Relaxed point defects in Be2TeSe (I-42d)

Each is one defect in a periodic cell, named by the atoms that it adds and removes. Nearby atoms may have rearranged, and its site needn't be the most stable one. Unless it was free, the lattice is the bulk crystal's, which may come from another functional.

Te in place of one Be atom (Be23Se12Te13, charge +2), relaxed in r2SCAN+rVV10:
48
Lattice="2.6976 -8.0927 -5.3897 2.6976 8.0927 -5.3897 8.0927 -2.6976 5.3897" pbc="T T T"
Te 5.406 -2.611 -8.167
Te 5.179 2.796 -7.889
Se 8.301 -0.387 -7.732
Be 3.959 -4.045 -6.91
Be 6.688 -1.33 -6.582
Be 3.972 1.071 -6.646
Se 5.585 -5.012 -5.779
Te 2.696 2.7 -5.38
Te 8.16 -2.74 -5.321
Se 5.384 -0.033 -5.349
Se 10.828 -0.01 -5.336
Be 6.617 1.337 -4.051
Te 4.412 -6.699 -4.036
Be 11.892 -4.052 -4.014
Be 6.614 -3.992 -4.021
Be 4.162 -1.356 -4.028
Be 9.604 -1.337 -3.997
Be 4.207 4.047 -4.047
Se 5.451 2.713 -2.754
Te 8.032 -5.44 -2.704
Se 5.363 -2.701 -2.704
Se 10.751 -2.72 -2.67
Te 2.674 0.028 -2.707
Te 8.085 -0.005 -2.687
Be 4.102 1.534 -1.464
Be 9.399 -9.168 -1.424
Be 1.401 -1.527 -1.391
Be 6.708 -1.49 -1.351
Be 9.437 1.485 -1.353
Be 6.761 3.878 -1.355
Be 6.799 -6.927 -1.253
Be 4.094 -3.856 -1.291
Be 9.369 -3.906 -1.348
Te 10.609 5.325 -0.171
Te 5.405 -5.413 -0.007
Te 10.765 -5.379 -0.019
Se 2.701 -2.683 0.019
Se 8.06 -2.687 -0.022
Te 5.332 0.023 -0.01
Se 8.085 2.68 -0.017
Be 9.263 -6.694 1.309
Be 6.934 -4.063 1.317
Be 9.251 -1.359 1.328
Be 6.85 1.36 1.311
Be 3.962 -1.422 1.369
Se 8.066 0.038 2.629
Se 8.099 -5.4 2.696
Te 5.471 -2.746 2.7

Te in place of one Be atom (Be23Se12Te13, charge +1, atomic moments summing to 0.6 μB), loosely relaxed in r2SCAN+rVV10:
48
Lattice="2.6976 -8.0927 -5.3897 2.6976 8.0927 -5.3897 8.0927 -2.6976 5.3897" pbc="T T T"
Te 5.385 -2.61 -8.174
Te 5.138 2.835 -7.873
Se 8.31 -0.383 -7.746
Be 3.964 -4.075 -6.922
Be 3.962 1.095 -6.654
Be 6.689 -1.328 -6.604
Se 5.61 -5.03 -5.823
Se 5.379 -0.032 -5.364
Se 5.371 5.421 -5.369
Te 8.167 -2.727 -5.323
Se 10.843 -0.022 -5.331
Be 11.918 -4.026 -4.078
Be 6.617 1.335 -4.065
Be 6.623 -4.014 -4.042
Be 4.162 -1.364 -4.036
Be 9.613 -1.336 -4
Be 4.192 4.05 -4.047
Te 4.621 -6.458 -3.802
Se 5.449 2.706 -2.767
Te 8.062 -5.445 -2.703
Se 5.359 -2.718 -2.71
Se 10.759 -2.723 -2.677
Te 2.664 0.001 -2.713
Te 8.08 -0.009 -2.692
Se 10.774 2.699 -2.702
Be 4.096 1.511 -1.485
Be 9.423 -9.247 -1.393
Be 9.392 -3.911 -1.355
Be 1.338 -1.498 -1.359
Be 6.706 -1.504 -1.358
Be 9.424 1.492 -1.354
Be 6.76 3.88 -1.362
Be 6.822 -6.952 -1.253
Be 4.043 -3.849 -1.287
Te 10.653 5.339 -0.12
Te 5.397 -5.42 -0.031
Te 10.772 -5.399 -0.023
Se 8.059 -2.703 -0.029
Te 5.327 0.01 -0.02
Te 10.76 -0.004 0.022
Se 8.068 2.671 -0.018
Be 9.247 -6.693 1.318
Be 6.905 -4.065 1.319
Be 9.244 -1.369 1.335
Be 6.854 1.339 1.305
Be 3.936 -1.427 1.355
Se 8.053 0.012 2.634
Te 5.441 -2.739 2.678

Be in place of one Se atom (Be25Se11Te12, charge +4), loosely relaxed in r2SCAN+rVV10:
48
Lattice="2.6976 -8.0927 -5.3897 2.6976 8.0927 -5.3897 8.0927 -2.6976 5.3897" pbc="T T T"
Te 5.425 -2.688 -8.109
Be 3.604 -1.636 -7.161
Be 7.13 -1.405 -7.058
Be 3.769 1.569 -7.042
Be 4.101 -4.293 -6.683
Te 8.056 -2.664 -5.353
Te 8.111 2.686 -5.367
Se 5.441 -5.382 -5.338
Te 2.74 -2.7 -5.294
Te 2.714 2.708 -5.339
Be 12.023 -3.995 -4.205
Be 9.458 -1.155 -4.208
Be 4.395 3.941 -4.179
Be 4.219 -6.739 -4.058
Be 6.601 -4.053 -3.985
Be 3.998 -1.602 -3.581
Be 6.908 1.697 -3.643
Se 5.476 -8.014 -2.728
Te 2.773 -5.362 -2.674
Te 8.137 -5.373 -2.651
Se 10.738 -2.678 -2.698
Se 5.466 -2.737 -2.579
Te 8.113 -0.005 -2.624
Te 2.744 0.074 -2.634
Se 5.393 2.78 -2.599
Be 9.478 -9.27 -1.349
Be 6.786 -6.865 -1.315
Be 9.305 -3.844 -1.251
Be 1.374 -1.493 -1.322
Be 6.764 -1.48 -1.25
Be 4.105 1.517 -1.254
Be 9.474 1.559 -1.305
Be 6.797 3.97 -1.296
Be 4.066 -3.877 -1.241
Se 8.129 -8.063 -0.006
Se 2.733 -2.649 0.029
Te 0.045 0.039 -0.017
Te 5.458 0.036 0.039
Se 8.1 2.718 0.016
Se 8.092 -2.662 0.093
Be 6.897 -4.025 1.402
Be 3.978 -1.319 1.353
Be 9.301 -1.341 1.403
Be 6.937 1.369 1.39
Be 9.173 -6.812 1.468
Se 8.109 -5.369 2.728
Te 5.421 -2.661 2.73
Se 8.133 0.028 2.73

Be in place of one Se atom (Be25Se11Te12, charge -2), loosely relaxed in r2SCAN+rVV10:
48
Lattice="2.6976 -8.0927 -5.3897 2.6976 8.0927 -5.3897 8.0927 -2.6976 5.3897" pbc="T T T"
Te 5.371 2.713 -8.055
Te 5.38 -2.533 -7.979
Be 4.053 -4.112 -6.688
Be 4.035 1.118 -6.735
Be 6.895 -0.988 -6.578
Be 4.964 -0.521 -5.903
Te 2.693 -8.068 -5.383
Te 8.129 -2.73 -5.434
Se 5.374 5.419 -5.35
Se 5.379 -5.333 -5.336
Te 2.768 -2.572 -5.334
Te 8.032 2.628 -5.349
Be 6.306 -0.091 -4.622
Be 9.538 -1.338 -4.087
Be 4.187 -6.699 -4.005
Be 6.611 -3.988 -3.998
Be 11.946 -3.992 -4.025
Be 4.165 4.079 -3.96
Be 4.422 -1.175 -3.942
Se 10.718 -2.623 -2.77
Te 7.983 -0.044 -2.776
Se 5.455 -8.046 -2.73
Te 8.133 -5.351 -2.669
Se 5.33 2.731 -2.678
Se 10.774 2.709 -2.697
Se 5.388 -2.734 -2.589
Te 2.716 0.038 -2.638
Be 9.394 1.494 -1.39
Be 6.702 3.857 -1.382
Be 9.437 -9.256 -1.341
Be 6.744 -6.817 -1.339
Be 4.051 -3.939 -1.272
Be 9.479 -3.825 -1.342
Be 1.351 -1.477 -1.338
Be 6.773 -1.535 -1.319
Be 4.043 1.603 -1.32
Se 8.097 -8.044 -0.007
Se 8.113 -2.683 0.046
Te 5.425 0.026 -0.012
Te 10.771 0.028 -0.017
Se 8.096 2.706 -0.008
Be 6.856 -4.075 1.305
Be 3.921 -1.311 1.341
Be 9.328 -6.703 1.362
Be 9.325 -1.317 1.38
Be 6.905 1.378 1.358
Te 5.4 -2.687 2.694
Se 8.111 0.05 2.725

Be in place of one Se atom (Be25Se11Te12, charge -4), loosely relaxed in r2SCAN+rVV10:
48
Lattice="2.6976 -8.0927 -5.3897 2.6976 8.0927 -5.3897 8.0927 -2.6976 5.3897" pbc="T T T"
Te 5.418 -2.693 -8.095
Te 5.352 2.709 -8.092
Be 4.031 -4.118 -6.705
Be 4.06 1.069 -6.666
Be 6.681 -1.102 -6.649
Be 5.45 0.078 -5.656
Te 8.066 -2.718 -5.441
Te 2.736 -2.613 -5.353
Se 10.747 -0.02 -5.403
Se 5.407 5.375 -5.392
Se 5.366 -5.365 -5.35
Te 8.048 2.598 -5.318
Be 4.598 -0.865 -4.185
Be 9.525 -1.39 -4.068
Be 6.269 0.933 -4.096
Be 4.171 -6.735 -3.997
Be 11.977 -4.051 -4.011
Be 6.587 -3.996 -4.011
Be 4.167 4.008 -4.04
Se 5.419 -8.123 -2.757
Se 10.754 -2.683 -2.763
Te 8.085 -5.389 -2.667
Te 2.714 0.018 -2.665
Te 8.093 -0.019 -2.674
Se 5.373 2.677 -2.66
Se 10.793 2.683 -2.701
Te 8.101 5.365 -2.709
Se 5.409 -2.689 -2.642
Be 1.365 -1.505 -1.365
Be 9.413 -9.294 -1.344
Be 6.687 -6.906 -1.341
Be 4.091 -3.955 -1.33
Be 9.501 -3.881 -1.344
Be 6.805 -1.551 -1.338
Be 4.014 1.549 -1.323
Be 9.444 1.468 -1.329
Be 6.7 3.867 -1.324
Se 8.153 -2.687 0.038
Te 5.423 -0.001 -0.02
Te 10.796 -0.002 -0.036
Se 8.087 2.691 0.001
Te 10.778 5.383 -0.008
Be 9.325 -6.711 1.264
Be 6.917 -4.097 1.284
Be 3.919 -1.341 1.325
Be 9.346 -1.315 1.372
Be 6.877 1.362 1.364
Se 8.08 0.018 2.712

Be in place of one Se atom (Be25Se11Te12, charge +1, atomic moments summing to 0.6 μB), loosely relaxed in r2SCAN+rVV10:
48
Lattice="2.6976 -8.0927 -5.3897 2.6976 8.0927 -5.3897 8.0927 -2.6976 5.3897" pbc="T T T"
Te 5.352 -2.698 -8.144
Be 6.725 -1.164 -6.933
Be 4.094 1.152 -6.935
Be 4.061 -4.198 -6.748
Be 4.939 -0.393 -5.474
Se 5.401 -5.375 -5.395
Te 2.755 -2.637 -5.412
Te 7.991 -2.602 -5.419
Te 2.77 2.599 -5.422
Te 8.063 2.641 -5.392
Se 5.374 5.388 -5.384
Be 4.193 -6.724 -4.094
Be 11.958 -4.038 -4.103
Be 9.573 -1.315 -4.107
Be 4.192 4.024 -4.079
Be 6.59 -4.038 -4.035
Be 4.161 -1.484 -3.781
Be 6.755 1.528 -3.78
Se 5.393 -8.059 -2.751
Se 10.748 -2.698 -2.776
Te 2.715 -5.377 -2.737
Te 8.103 -5.381 -2.694
Te 8.087 -0.051 -2.667
Se 5.35 2.732 -2.654
Se 10.783 2.678 -2.7
Te 8.078 5.404 -2.692
Se 5.412 -2.781 -2.591
Te 2.695 0.001 -2.65
Be 9.448 -9.274 -1.371
Be 6.747 -6.901 -1.372
Be 9.436 -3.862 -1.357
Be 4.01 -3.932 -1.296
Be 1.327 -1.52 -1.339
Be 6.742 -1.535 -1.288
Be 4.041 1.497 -1.305
Be 9.457 1.48 -1.346
Be 6.727 3.935 -1.334
Se 8.101 -8.065 -0.03
Se 8.092 -2.723 0.034
Te 5.4 -0.008 0.006
Se 8.073 2.689 -0.019
Be 9.291 -6.725 1.335
Be 3.892 -1.356 1.331
Be 6.875 -4.063 1.367
Be 9.309 -1.367 1.352
Be 6.897 1.346 1.352
Se 8.112 0.006 2.68
Te 8.083 -2.691 5.356

Be in place of one Se atom (Be25Se11Te12, charge +3, atomic moments summing to 0.4 μB), loosely relaxed in r2SCAN+rVV10:
48
Lattice="2.6976 -8.0927 -5.3897 2.6976 8.0927 -5.3897 8.0927 -2.6976 5.3897" pbc="T T T"
Te 5.365 -2.71 -8.116
Be 6.957 -1.34 -6.988
Be 3.944 1.325 -6.884
Be 4.096 -1.092 -6.769
Be 4.082 -4.286 -6.711
Te 2.71 -8.078 -5.393
Se 5.426 -5.389 -5.358
Te 2.766 -2.673 -5.389
Te 8.038 -2.638 -5.355
Te 2.739 2.675 -5.357
Te 8.1 2.689 -5.382
Be 9.511 -1.181 -4.163
Be 4.205 -6.738 -4.062
Be 11.975 -4.023 -4.143
Be 4.346 3.984 -4.142
Be 6.596 -4.053 -4.003
Be 4.008 -1.582 -3.685
Be 6.888 1.689 -3.662
Se 5.432 -8.045 -2.725
Te 2.741 -5.384 -2.683
Te 8.113 -5.39 -2.673
Se 10.732 -2.707 -2.725
Te 2.73 0.05 -2.655
Se 5.442 -2.733 -2.61
Te 8.109 -0.007 -2.634
Se 5.38 2.776 -2.606
Be 9.472 -9.277 -1.348
Be 6.761 -6.882 -1.333
Be 4.044 -3.89 -1.278
Be 9.354 -3.869 -1.311
Be 1.359 -1.492 -1.323
Be 6.753 -1.492 -1.268
Be 4.084 1.504 -1.272
Be 9.48 1.533 -1.306
Be 6.772 3.97 -1.298
Se 8.131 -8.05 -0.011
Se 2.72 -2.66 0.015
Te 5.429 0.016 0.032
Se 8.086 2.707 0.004
Se 8.104 -2.684 0.053
Be 6.9 -4.025 1.38
Be 3.947 -1.338 1.358
Be 9.299 -1.344 1.381
Be 6.919 1.36 1.374
Be 9.2 -6.801 1.466
Se 8.103 -5.373 2.718
Te 5.418 -2.673 2.726
Se 8.115 0.012 2.71

Be in place of one Se atom (Be25Se11Te12, charge -1, atomic moments summing to 0.6 μB), loosely relaxed in r2SCAN+rVV10:
48
Lattice="2.6976 -8.0927 -5.3897 2.6976 8.0927 -5.3897 8.0927 -2.6976 5.3897" pbc="T T T"
Te 5.396 -2.586 -8.032
Be 4.015 1.206 -6.838
Be 4.066 -4.126 -6.702
Be 6.795 -0.948 -6.694
Be 4.883 -0.572 -5.803
Te 8.082 -2.651 -5.424
Se 5.384 5.41 -5.358
Se 5.394 -5.327 -5.346
Te 2.798 -2.556 -5.34
Te 8.018 2.602 -5.341
Be 6.312 -0.05 -4.563
Be 11.972 -4.021 -4.056
Be 9.568 -1.315 -4.076
Be 4.205 -6.7 -4.041
Be 6.611 -3.984 -3.998
Be 4.201 4.056 -3.983
Be 4.414 -1.186 -3.831
Se 10.747 -2.662 -2.765
Se 5.449 -8.033 -2.74
Te 2.709 -5.368 -2.686
Te 8.135 -5.349 -2.678
Te 7.999 -0.06 -2.75
Se 5.343 2.72 -2.676
Se 5.405 -2.741 -2.571
Te 2.706 0.032 -2.614
Be 9.444 -9.253 -1.354
Be 9.394 1.506 -1.398
Be 6.679 3.887 -1.389
Be 6.744 -6.812 -1.341
Be 4.065 -3.937 -1.253
Be 9.462 -3.835 -1.336
Be 1.346 -1.488 -1.325
Be 6.776 -1.538 -1.285
Be 4.055 1.6 -1.316
Te 10.785 -10.759 -0.003
Se 8.111 -8.035 -0.011
Te 5.424 0.031 -0.002
Te 10.78 0.001 -0.01
Se 8.083 2.716 -0.02
Se 8.111 -2.705 0.059
Be 6.838 -4.087 1.32
Be 3.92 -1.319 1.338
Be 9.319 -6.696 1.363
Be 9.32 -1.34 1.386
Be 6.911 1.378 1.356
Se 8.081 -5.385 2.693
Te 5.392 -2.684 2.701
Se 8.122 0.051 2.717

Be in place of one Se atom (Be25Se11Te12, charge -3, atomic moments summing to 0.4 μB), loosely relaxed in r2SCAN+rVV10:
48
Lattice="2.6976 -8.0927 -5.3897 2.6976 8.0927 -5.3897 8.0927 -2.6976 5.3897" pbc="T T T"
Te 5.363 2.715 -8.064
Te 5.414 -2.61 -8.037
Be 4.007 1.126 -6.761
Be 4.057 -4.099 -6.694
Be 6.779 -0.992 -6.557
Be 4.983 -0.344 -5.793
Te 8.092 -2.721 -5.438
Se 5.385 5.405 -5.365
Se 5.375 -5.342 -5.335
Te 2.762 -2.588 -5.323
Te 8.046 2.631 -5.332
Be 6.341 0.045 -4.568
Be 9.534 -1.379 -4.086
Be 4.181 -6.705 -3.999
Be 6.605 -3.989 -4.001
Be 11.972 -4.03 -4.018
Be 4.475 -1.122 -3.965
Be 4.154 4.047 -3.988
Se 10.723 -2.664 -2.789
Se 5.43 -8.059 -2.723
Te 8.126 -5.361 -2.668
Te 8.034 -0.053 -2.746
Se 5.348 2.727 -2.673
Se 10.777 2.701 -2.699
Se 5.401 -2.718 -2.596
Te 2.709 0.038 -2.629
Be 9.4 1.489 -1.377
Be 6.682 3.871 -1.367
Be 9.426 -9.259 -1.343
Be 6.725 -6.833 -1.339
Be 4.068 -3.943 -1.282
Be 9.501 -3.847 -1.331
Be 1.349 -1.483 -1.34
Be 6.787 -1.532 -1.314
Be 4.041 1.61 -1.332
Te 10.78 -10.771 -0.001
Se 8.068 -8.071 -0.007
Se 8.129 -2.682 0.05
Te 5.418 0.027 -0.011
Te 10.77 0.016 -0.047
Se 8.088 2.707 -0.013
Be 9.323 -6.712 1.32
Be 6.876 -4.074 1.298
Be 3.907 -1.312 1.342
Be 9.342 -1.313 1.376
Be 6.903 1.375 1.36
Te 5.397 -2.692 2.69
Se 8.107 0.043 2.722

Be in place of one Te atom (Be25Se12Te11, charge +2), relaxed in r2SCAN+rVV10:
48
Lattice="2.6976 -8.0927 -5.3897 2.6976 8.0927 -5.3897 8.0927 -2.6976 5.3897" pbc="T T T"
Te 5.406 -2.639 -8.118
Te 5.396 2.701 -8.076
Be 4.047 -4.126 -6.726
Be 6.702 -1.161 -6.704
Be 4.054 1.181 -6.725
Se 5.409 -5.344 -5.398
Te 8.091 -2.664 -5.407
Te 2.706 -2.645 -5.379
Se 10.821 -0.009 -5.366
Te 2.706 2.687 -5.383
Se 5.368 0.014 -5.345
Se 5.354 5.434 -5.34
Be 12.102 -3.993 -4.129
Be 6.607 -3.989 -4.023
Be 9.601 -1.355 -4.036
Be 4.162 -1.314 -3.966
Be 6.597 1.356 -4.035
Be 4.187 4.045 -4.016
Be 4.464 -6.468 -3.817
Se 10.872 -2.682 -2.777
Se 5.401 -8.077 -2.68
Te 8.115 -5.352 -2.681
Se 5.39 -2.669 -2.674
Te 8.097 -0.007 -2.704
Se 5.387 2.694 -2.695
Te 2.622 0.023 -2.574
Se 10.781 2.752 -2.634
Be 9.375 -9.2 -1.396
Be 9.503 -3.851 -1.379
Be 6.777 -6.861 -1.34
Be 4.048 -3.84 -1.331
Be 6.765 -1.501 -1.341
Be 9.435 1.428 -1.349
Be 4.053 1.521 -1.327
Be 6.676 3.893 -1.348
Be 1.256 -1.435 -1.194
Be 9.706 4.159 -1.04
Te 5.4 -5.377 0.002
Se 8.138 -2.677 -0.017
Te 5.422 0.019 0
Se 8.108 2.727 -0.032
Be 9.383 -6.775 1.28
Be 6.939 -4.027 1.279
Be 3.844 -1.252 1.289
Be 9.305 -1.349 1.367
Be 6.854 1.297 1.458
Te 5.442 -2.699 2.715
Se 8.118 -0.012 2.755

Be in place of one Te atom (Be25Se12Te11, charge +4), loosely relaxed in r2SCAN+rVV10:
48
Lattice="2.6976 -8.0927 -5.3897 2.6976 8.0927 -5.3897 8.0927 -2.6976 5.3897" pbc="T T T"
Te 5.466 -2.605 -8.084
Be 4.094 -4.1 -6.674
Be 6.766 -1.113 -6.704
Be 4.09 1.238 -6.708
Se 5.464 -5.31 -5.373
Te 2.749 -2.62 -5.352
Se 5.37 0.001 -5.378
Te 2.744 2.721 -5.356
Te 8.09 -2.6 -5.335
Be 6.52 1.287 -4.116
Be 4.211 4.114 -4.058
Be 6.631 -3.967 -3.967
Be 4.21 -1.309 -3.957
Be 9.649 -1.301 -4.048
Be 4.566 -6.423 -3.763
Be 11.768 -4.204 -3.742
Be 7.76 2.615 -2.853
Te 2.762 -5.382 -2.67
Se 10.809 -2.608 -2.666
Te 8.133 0.095 -2.656
Se 5.454 2.75 -2.654
Se 5.464 -8.056 -2.644
Te 8.133 -5.32 -2.631
Se 5.434 -2.631 -2.627
Te 2.717 0.105 -2.598
Be 9.313 -8.977 -1.486
Be 1.667 -1.68 -1.518
Be 6.852 -6.886 -1.301
Be 4.081 -3.813 -1.306
Be 9.479 -3.827 -1.285
Be 6.748 -1.448 -1.263
Be 4.11 1.513 -1.221
Be 9.559 1.571 -1.238
Be 6.738 4.021 -1.185
Se 8.15 -2.61 0.03
Se 8.122 2.755 0.043
Se 8.182 -8.049 0.081
Te 5.466 -5.347 0.052
Se 2.75 -2.637 0.076
Te 5.453 0.043 0.079
Be 9.408 -6.685 1.368
Be 7.056 -3.949 1.383
Be 3.956 -1.287 1.389
Be 9.318 -1.292 1.393
Be 6.91 1.387 1.436
Se 8.171 -5.346 2.745
Te 5.495 -2.687 2.783
Se 8.162 0.064 2.762

Be in place of one Te atom (Be25Se12Te11, charge -2), loosely relaxed in r2SCAN+rVV10:
48
Lattice="2.6976 -8.0927 -5.3897 2.6976 8.0927 -5.3897 8.0927 -2.6976 5.3897" pbc="T T T"
Te 5.391 -2.473 -8.311
Be 4.06 -4.067 -6.95
Be 6.769 -1.149 -6.818
Be 4.039 1.21 -6.8
Se 5.358 -5.296 -5.535
Be 12.248 -1.8 -5.54
Te 8.067 -2.697 -5.437
Se 5.387 0.012 -5.423
Se 10.829 -0.062 -5.273
Be 2.91 7.687 -5.203
Be 3.75 -6.607 -4.638
Be 11.871 -3.787 -4.382
Be 6.571 -4.056 -4.087
Be 4.159 -1.322 -4.059
Be 6.575 1.37 -4.069
Be 4.211 4.102 -4.098
Be 9.521 -1.329 -4
Se 5.401 -8.08 -2.754
Te 2.746 -5.4 -2.731
Te 8.081 -5.412 -2.712
Se 5.395 -2.699 -2.726
Se 10.71 -2.686 -2.693
Te 2.665 -0.023 -2.671
Te 8.036 0.023 -2.674
Se 5.365 2.723 -2.734
Be 6.786 -6.999 -1.379
Be 4.014 1.507 -1.388
Be 9.45 1.545 -1.367
Be 6.755 3.902 -1.41
Be 4.119 -3.947 -1.346
Be 9.392 -3.879 -1.338
Be 6.712 -1.497 -1.331
Be 1.35 -1.501 -1.136
Te 5.476 -5.441 0.007
Te 10.783 -5.39 -0.05
Se 2.849 -2.755 0.016
Se 8.073 -2.675 0.016
Te 5.367 0.007 -0.001
Te 10.81 0.016 -0.048
Se 8.037 2.686 -0.049
Be 6.935 1.331 1.327
Be 9.293 -6.732 1.396
Be 6.924 -4.039 1.426
Be 9.308 -1.289 1.362
Be 3.981 -1.383 1.452
Se 8.135 0.047 2.64
Se 8.153 -5.38 2.727
Te 5.551 -2.671 2.862

Be in place of one Te atom (Be25Se12Te11, charge -4), loosely relaxed in r2SCAN+rVV10:
48
Lattice="2.6976 -8.0927 -5.3897 2.6976 8.0927 -5.3897 8.0927 -2.6976 5.3897" pbc="T T T"
Te 5.379 -2.561 -8.185
Te 5.423 2.622 -8.103
Be 4.101 -4.126 -6.841
Be 6.746 -1.193 -6.778
Be 3.998 1.184 -6.727
Se 5.422 -5.317 -5.384
Te 2.701 -2.7 -5.378
Te 8.118 -2.705 -5.405
Se 5.368 -0.016 -5.355
Te 2.701 2.7 -5.376
Te 8.098 2.662 -5.386
Se 5.391 5.359 -5.373
Se 10.796 -0.039 -5.327
Be 4.128 -6.816 -4.241
Be 6.627 -4.027 -4.037
Be 9.662 -1.425 -4.011
Be 4.128 -1.327 -3.954
Be 6.572 1.32 -4.028
Be 4.166 4.087 -4
Se 5.41 -8.058 -2.678
Te 8.129 -5.366 -2.669
Se 5.371 -2.715 -2.659
Te 8.046 -0.076 -2.694
Se 10.789 2.627 -2.727
Se 5.334 2.655 -2.713
Te 8.081 5.428 -2.65
Se 10.737 -2.691 -2.576
Te 2.564 -0.039 -2.552
Be 9.425 1.442 -1.411
Be 6.718 3.875 -1.436
Be 6.799 -6.952 -1.324
Be 3.995 -3.947 -1.325
Be 9.43 -3.812 -1.263
Be 6.692 -1.511 -1.278
Be 3.986 1.501 -1.312
Be 1.021 -1.507 -1.065
Be 9.31 -9.9 -0.654
Be 0.355 0.268 -0.245
Se 8.14 2.744 -0.178
Te 5.395 0.046 0.033
Se 8.034 -2.68 0.091
Be 9.849 4.297 0.132
Be 7.036 1.467 1.306
Be 9.314 -6.797 1.356
Be 6.854 -4.049 1.425
Be 3.866 -1.355 1.384
Be 9.271 -1.28 1.434
Se 8.1 0.111 2.649

Be in place of one Te atom (Be25Se12Te11, charge +3, atomic moments summing to 0.5 μB), loosely relaxed in r2SCAN+rVV10:
48
Lattice="2.6976 -8.0927 -5.3897 2.6976 8.0927 -5.3897 8.0927 -2.6976 5.3897" pbc="T T T"
Te 5.488 -2.619 -8.079
Be 4.106 -4.093 -6.678
Be 6.781 -1.136 -6.694
Be 4.072 1.249 -6.698
Se 5.465 -5.314 -5.369
Te 2.745 -2.624 -5.351
Te 8.123 -2.636 -5.356
Se 5.366 -0.009 -5.394
Te 2.722 2.751 -5.372
Be 6.515 1.262 -4.119
Be 4.222 4.098 -4.067
Be 6.642 -3.963 -3.972
Be 4.205 -1.306 -3.962
Be 9.639 -1.318 -4.048
Be 4.56 -6.425 -3.758
Be 11.754 -4.238 -3.695
Be 7.787 2.544 -2.868
Te 2.751 -5.382 -2.678
Se 10.806 -2.612 -2.653
Te 8.117 0.028 -2.661
Se 5.456 2.747 -2.679
Se 5.461 -8.052 -2.64
Te 8.12 -5.32 -2.613
Se 5.422 -2.64 -2.634
Te 2.721 0.113 -2.602
Be 9.28 -8.914 -1.519
Be 1.685 -1.69 -1.527
Be 6.833 -6.873 -1.284
Be 4.076 -3.821 -1.307
Be 9.469 -3.819 -1.274
Be 6.747 -1.469 -1.263
Be 9.478 1.618 -1.304
Be 4.127 1.53 -1.243
Be 6.833 3.987 -1.237
Se 8.164 -8.036 0.092
Te 5.453 -5.337 0.051
Se 2.767 -2.63 0.082
Se 8.134 -2.626 0.053
Te 5.467 0.06 0.061
Se 8.131 2.758 0.1
Be 9.393 -6.672 1.38
Be 7.004 -3.955 1.441
Be 3.99 -1.266 1.4
Be 9.321 -1.283 1.383
Be 6.924 1.413 1.446
Se 8.196 -5.339 2.752
Te 5.505 -2.613 2.806
Se 8.179 0.083 2.758

Be in place of one Te atom (Be25Se12Te11, charge -1, atomic moments summing to 0.5 μB), loosely relaxed in r2SCAN+rVV10:
48
Lattice="2.6976 -8.0927 -5.3897 2.6976 8.0927 -5.3897 8.0927 -2.6976 5.3897" pbc="T T T"
Be 5.541 -0.406 -10.382
Te 5.397 -2.395 -8.376
Be 4.032 -4.114 -6.908
Be 6.751 -1.112 -6.817
Be 4.041 1.221 -6.798
Be 11.975 -2 -5.845
Se 5.372 -5.341 -5.502
Te 8.045 -2.675 -5.455
Se 5.375 0.024 -5.417
Se 10.854 -0.081 -5.309
Be 4.167 -6.881 -4.281
Be 11.73 -3.755 -4.337
Be 6.576 -4.056 -4.093
Be 4.168 -1.331 -4.055
Be 6.571 1.388 -4.078
Be 4.198 4.122 -4.124
Be 9.502 -1.301 -4.017
Te 2.774 -5.456 -2.759
Se 5.343 2.739 -2.757
Se 5.464 -8.058 -2.723
Te 8.099 -5.393 -2.714
Se 5.4 -2.696 -2.734
Se 10.677 -2.656 -2.68
Te 2.678 0.02 -2.687
Te 8.031 0.048 -2.682
Te 8.193 5.379 -2.578
Be 4.104 -3.937 -1.381
Be 4.033 1.527 -1.387
Be 9.445 1.556 -1.372
Be 6.701 3.884 -1.41
Be 6.837 -6.952 -1.348
Be 9.391 -3.875 -1.331
Be 6.724 -1.499 -1.345
Be 1.383 -1.384 -1.165
Te 10.797 -5.385 -0.054
Te 10.805 0.032 -0.061
Se 8.008 2.69 -0.051
Te 5.471 -5.415 0.002
Se 2.821 -2.707 -0.003
Se 8.076 -2.671 0.017
Te 5.39 0.017 -0.019
Be 9.306 -1.276 1.345
Be 9.344 -6.758 1.386
Be 6.951 -4.055 1.406
Be 3.987 -1.354 1.406
Be 6.93 1.32 1.353
Se 8.175 -5.368 2.743
Se 8.13 0.019 2.664

Be in place of one Te atom (Be25Se12Te11, charge -3, atomic moments summing to 0.4 μB), loosely relaxed in r2SCAN+rVV10:
48
Lattice="2.6976 -8.0927 -5.3897 2.6976 8.0927 -5.3897 8.0927 -2.6976 5.3897" pbc="T T T"
Te 5.385 -2.498 -8.273
Be 4.073 -4.098 -6.948
Be 6.798 -1.18 -6.795
Be 4.057 1.206 -6.81
Be 12.302 -1.751 -5.59
Se 5.348 -5.323 -5.535
Te 2.733 2.713 -5.45
Te 8.07 -2.731 -5.401
Se 5.395 0.002 -5.421
Se 10.825 -0.067 -5.228
Be 2.934 7.771 -5.241
Be 3.581 -6.548 -4.817
Be 11.948 -3.739 -4.369
Be 6.56 -4.093 -4.076
Be 4.16 -1.328 -4.063
Be 6.578 1.364 -4.065
Be 4.201 4.112 -4.088
Be 9.528 -1.345 -3.982
Te 2.758 -5.425 -2.754
Te 8.083 -5.436 -2.703
Se 5.388 -2.71 -2.72
Se 10.714 -2.697 -2.672
Te 2.661 -0.018 -2.695
Te 8.036 0.016 -2.657
Se 5.365 2.717 -2.736
Se 5.476 -8.115 -2.636
Be 4.005 1.504 -1.391
Be 9.449 1.556 -1.358
Be 6.766 3.917 -1.423
Be 6.826 -7.041 -1.308
Be 4.088 -3.958 -1.35
Be 9.392 -3.891 -1.335
Be 6.697 -1.497 -1.321
Be 1.332 -1.458 -1.15
Se 8.054 2.729 -0.057
Te 5.468 -5.439 0.008
Te 10.784 -5.406 -0.044
Se 2.82 -2.747 0.004
Se 8.064 -2.684 0.015
Te 5.349 0.01 0.006
Be 9.304 -1.278 1.337
Be 6.951 1.356 1.288
Be 9.294 -6.742 1.424
Be 6.902 -4.038 1.435
Be 3.958 -1.391 1.474
Se 8.134 0.067 2.584
Se 8.143 -5.376 2.727
Te 5.54 -2.652 2.838
